Relaxed surfaces of Ni3IrGe2 (Pmc21)

Miller indices refer to the conventional cell with roughly a = 3.8 Å, b = 7.3 Å, c = 5.5 Å. A slab's termination, or an adsorbate's site, needn't be the most stable one. Unless it was free, the lattice is the bulk crystal's, which may come from another functional.

A (102) slab (16 Ge, 8 Ir and 24 Ni atoms), relaxed in RPBE with the first 24 atoms held:
48
Lattice="7.3751 0 0 0 9.486 0 0 0 21.942" pbc="T T F"
Ge 6.405 2.439 9.398
Ge 0.97 7.182 9.398
Ni 0.335 4.741 9.495
Ni 7.04 9.485 9.495
Ni 1.35 2.22 9.707
Ni 6.025 6.963 9.707
Ni 5.088 4.387 9.995
Ni 2.287 9.13 9.995
Ir 4.078 1.844 10.237
Ir 3.297 6.587 10.237
Ge 2.633 4.167 10.306
Ge 4.742 8.91 10.306
Ge 0.97 0.851 11.636
Ge 6.405 5.594 11.636
Ni 7.04 3.154 11.734
Ni 0.335 7.897 11.734
Ni 6.025 0.632 11.945
Ni 1.35 5.375 11.945
Ni 2.287 2.8 12.233
Ni 5.088 7.543 12.233
Ir 3.297 0.257 12.475
Ge 4.742 2.579 12.544
Ir 4.078 5 12.475
Ge 2.633 7.322 12.544
Ge 0.987 4.072 7.137
Ge 6.388 8.815 7.137
Ni 0.332 1.596 7.472
Ni 6.031 3.779 7.526
Ni 7.043 6.339 7.472
Ni 1.344 8.522 7.526
Ni 5.115 1.294 7.745
Ni 2.26 6.037 7.745
Ge 2.72 0.974 7.858
Ge 4.656 5.717 7.858
Ir 3.279 3.475 8.017
Ir 4.096 8.218 8.017
Ni 0.365 1.556 13.865
Ni 7.01 6.299 13.865
Ni 6.001 3.786 14.138
Ge 0.955 3.989 14.063
Ni 1.374 8.529 14.138
Ge 6.42 8.732 14.063
Ni 5.118 1.218 14.401
Ni 2.257 5.961 14.401
Ir 3.327 3.299 14.577
Ir 4.048 8.042 14.577
Ge 2.764 0.849 14.954
Ge 4.611 5.592 14.954

A (102) slab (16 Ge, 8 Ir and 24 Ni atoms), relaxed in RPBE with the first 24 atoms held:
48
Lattice="7.3751 0 0 0 9.486 0 0 0 21.942" pbc="T T F"
Ge 2.764 0.849 5.738
Ge 4.611 5.592 5.738
Ir 3.327 3.299 6.115
Ir 4.048 8.042 6.115
Ni 5.118 1.218 6.291
Ni 2.257 5.961 6.291
Ni 6.001 3.786 6.554
Ge 0.955 3.989 6.629
Ni 1.374 8.529 6.554
Ge 6.42 8.732 6.629
Ni 0.365 1.556 6.827
Ni 7.01 6.299 6.827
Ge 4.742 2.579 8.148
Ge 2.633 7.322 8.148
Ir 3.297 0.257 8.217
Ir 4.078 5 8.217
Ni 2.287 2.8 8.459
Ni 5.088 7.543 8.459
Ni 6.025 0.632 8.747
Ni 1.35 5.375 8.747
Ni 7.04 3.154 8.958
Ni 0.335 7.897 8.958
Ge 0.97 0.851 9.056
Ge 6.405 5.594 9.056
Ge 2.617 4.188 10.409
Ge 4.758 8.931 10.409
Ir 4.06 1.861 10.456
Ir 3.315 6.604 10.456
Ni 5.043 4.441 10.749
Ni 2.332 9.184 10.749
Ni 1.403 2.198 10.967
Ni 5.972 6.941 10.967
Ni 0.286 4.725 11.099
Ni 7.089 9.468 11.099
Ge 6.411 2.435 11.223
Ge 0.964 7.178 11.223
Ir 3.277 3.467 12.688
Ir 4.098 8.21 12.688
Ge 2.725 0.971 12.88
Ni 5.125 1.295 12.91
Ge 4.65 5.714 12.88
Ni 2.25 6.038 12.91
Ni 6.035 3.757 13.125
Ni 1.34 8.5 13.125
Ni 0.326 1.581 13.17
Ni 7.049 6.324 13.17
Ge 0.974 4.078 13.506
Ge 6.401 8.821 13.506

A (102) slab with CO added as an adsorbate (1 C, 16 Ge, 8 Ir, 24 Ni and 1 O atoms), relaxed in RPBE with the first 24 atoms held:
50
Lattice="7.3751 0 0 0 9.486 0 0 0 21.942" pbc="T T F"
Ge 0.987 4.072 5.887
Ge 6.388 8.815 5.887
Ni 0.332 1.596 6.222
Ni 7.043 6.339 6.222
Ni 6.031 3.779 6.276
Ni 1.344 8.522 6.276
Ni 5.115 1.294 6.495
Ni 2.26 6.037 6.495
Ge 2.72 0.974 6.608
Ge 4.656 5.717 6.608
Ir 3.279 3.475 6.767
Ir 4.096 8.218 6.767
Ge 6.405 2.439 8.148
Ge 0.97 7.182 8.148
Ni 0.335 4.741 8.245
Ni 7.04 9.485 8.245
Ni 1.35 2.22 8.457
Ni 6.025 6.963 8.457
Ni 5.088 4.387 8.745
Ni 2.287 9.13 8.745
Ir 4.078 1.844 8.987
Ir 3.297 6.587 8.987
Ge 2.633 4.167 9.056
Ge 4.742 8.91 9.056
Ge 1.021 0.854 10.414
Ni 7.123 3.149 10.412
Ge 6.369 5.574 10.416
Ni 0.289 7.907 10.419
Ni 6.072 0.589 10.732
Ni 1.32 5.321 10.738
Ni 5.104 7.565 11.002
Ni 2.314 2.847 11.075
Ir 3.364 0.297 11.186
Ge 4.807 2.639 11.216
Ir 4.021 5.013 11.22
Ge 2.593 7.361 11.232
Ni 0.314 1.655 12.597
Ni 7.073 6.404 12.597
Ni 6.042 3.927 12.749
Ni 1.331 8.636 12.776
Ge 0.985 4.078 12.868
Ge 6.382 8.815 12.879
Ni 5.055 1.329 13.11
Ni 2.292 6.087 13.146
Ir 4.003 8.193 13.311
Ge 2.662 1.01 13.532
Ir 3.351 3.538 13.593
Ge 4.737 5.81 13.579
C 3.295 3.484 15.451
O 3.246 3.488 16.614

A (102) slab with CO added as an adsorbate (1 C, 16 Ge, 8 Ir, 24 Ni and 1 O atoms), relaxed in RPBE with the first 24 atoms held:
50
Lattice="7.3751 0 0 0 9.486 0 0 0 21.942" pbc="T T F"
Ge 2.764 0.849 5.738
Ge 4.611 5.592 5.738
Ir 3.327 3.299 6.115
Ir 4.048 8.042 6.115
Ni 5.118 1.218 6.291
Ni 2.257 5.961 6.291
Ni 6.001 3.786 6.554
Ge 0.955 3.989 6.629
Ni 1.374 8.529 6.554
Ge 6.42 8.732 6.629
Ni 0.365 1.556 6.827
Ni 7.01 6.299 6.827
Ge 4.742 2.579 8.148
Ge 2.633 7.322 8.148
Ir 3.297 0.257 8.217
Ir 4.078 5 8.217
Ni 2.287 2.8 8.459
Ni 5.088 7.543 8.459
Ni 6.025 0.632 8.747
Ni 1.35 5.375 8.747
Ni 7.04 3.154 8.958
Ni 0.335 7.897 8.958
Ge 0.97 0.851 9.056
Ge 6.405 5.594 9.056
Ge 2.642 4.179 10.376
Ge 4.749 8.927 10.399
Ir 4.072 1.866 10.464
Ir 3.295 6.604 10.484
Ni 5.072 4.444 10.745
Ni 2.33 9.189 10.766
Ni 1.408 2.206 10.972
Ni 5.972 6.941 10.982
Ni 0.318 4.749 11.116
Ni 7.104 9.429 11.073
Ge 6.415 2.43 11.243
Ge 0.961 7.181 11.193
Ir 3.261 3.517 12.672
Ir 4.112 8.242 12.69
Ge 2.685 0.966 12.893
Ge 4.64 5.743 12.881
Ni 5.032 1.434 12.972
Ni 2.208 6.05 13.028
Ni 0.305 1.492 13.146
Ni 6.031 3.817 13.125
Ni 7.082 6.385 13.239
Ni 1.28 8.447 13.21
Ge 0.964 3.932 13.461
Ge 6.321 8.99 13.494
C 1.251 6.912 14.461
O 1.3 6.91 15.652

A (102) slab (16 Ge, 8 Ir and 24 Ni atoms), relaxed in RPBE with the first 24 atoms held:
48
Lattice="7.3751 0 0 0 9.486 0 0 0 21.942" pbc="T T F"
Ge 0.987 4.072 5.887
Ge 6.388 8.815 5.887
Ni 0.332 1.596 6.222
Ni 7.043 6.339 6.222
Ni 6.031 3.779 6.276
Ni 1.344 8.522 6.276
Ni 5.115 1.294 6.495
Ni 2.26 6.037 6.495
Ge 2.72 0.974 6.608
Ge 4.656 5.717 6.608
Ir 3.279 3.475 6.767
Ir 4.096 8.218 6.767
Ge 6.405 2.439 8.148
Ge 0.97 7.182 8.148
Ni 0.335 4.741 8.245
Ni 7.04 9.485 8.245
Ni 1.35 2.22 8.457
Ni 6.025 6.963 8.457
Ni 5.088 4.387 8.745
Ni 2.287 9.13 8.745
Ir 4.078 1.844 8.987
Ir 3.297 6.587 8.987
Ge 2.633 4.167 9.056
Ge 4.742 8.91 9.056
Ge 1.01 0.825 10.411
Ni 7.076 3.138 10.422
Ge 6.365 5.567 10.413
Ni 0.301 7.884 10.421
Ni 6.064 0.56 10.75
Ni 1.312 5.303 10.75
Ni 2.264 2.824 10.983
Ni 5.112 7.566 10.983
Ir 3.346 0.29 11.221
Ge 4.773 2.596 11.244
Ir 4.028 5.033 11.222
Ge 2.602 7.341 11.242
Ni 0.326 1.609 12.596
Ni 7.054 6.356 12.596
Ni 6.022 3.872 12.789
Ni 1.357 8.606 12.799
Ge 0.978 3.996 12.881
Ge 6.399 8.739 12.878
Ni 5.113 1.258 13.137
Ni 2.26 6.005 13.137
Ir 3.359 3.337 13.312
Ir 4.016 8.077 13.31
Ge 2.755 0.892 13.686
Ge 4.618 5.633 13.69
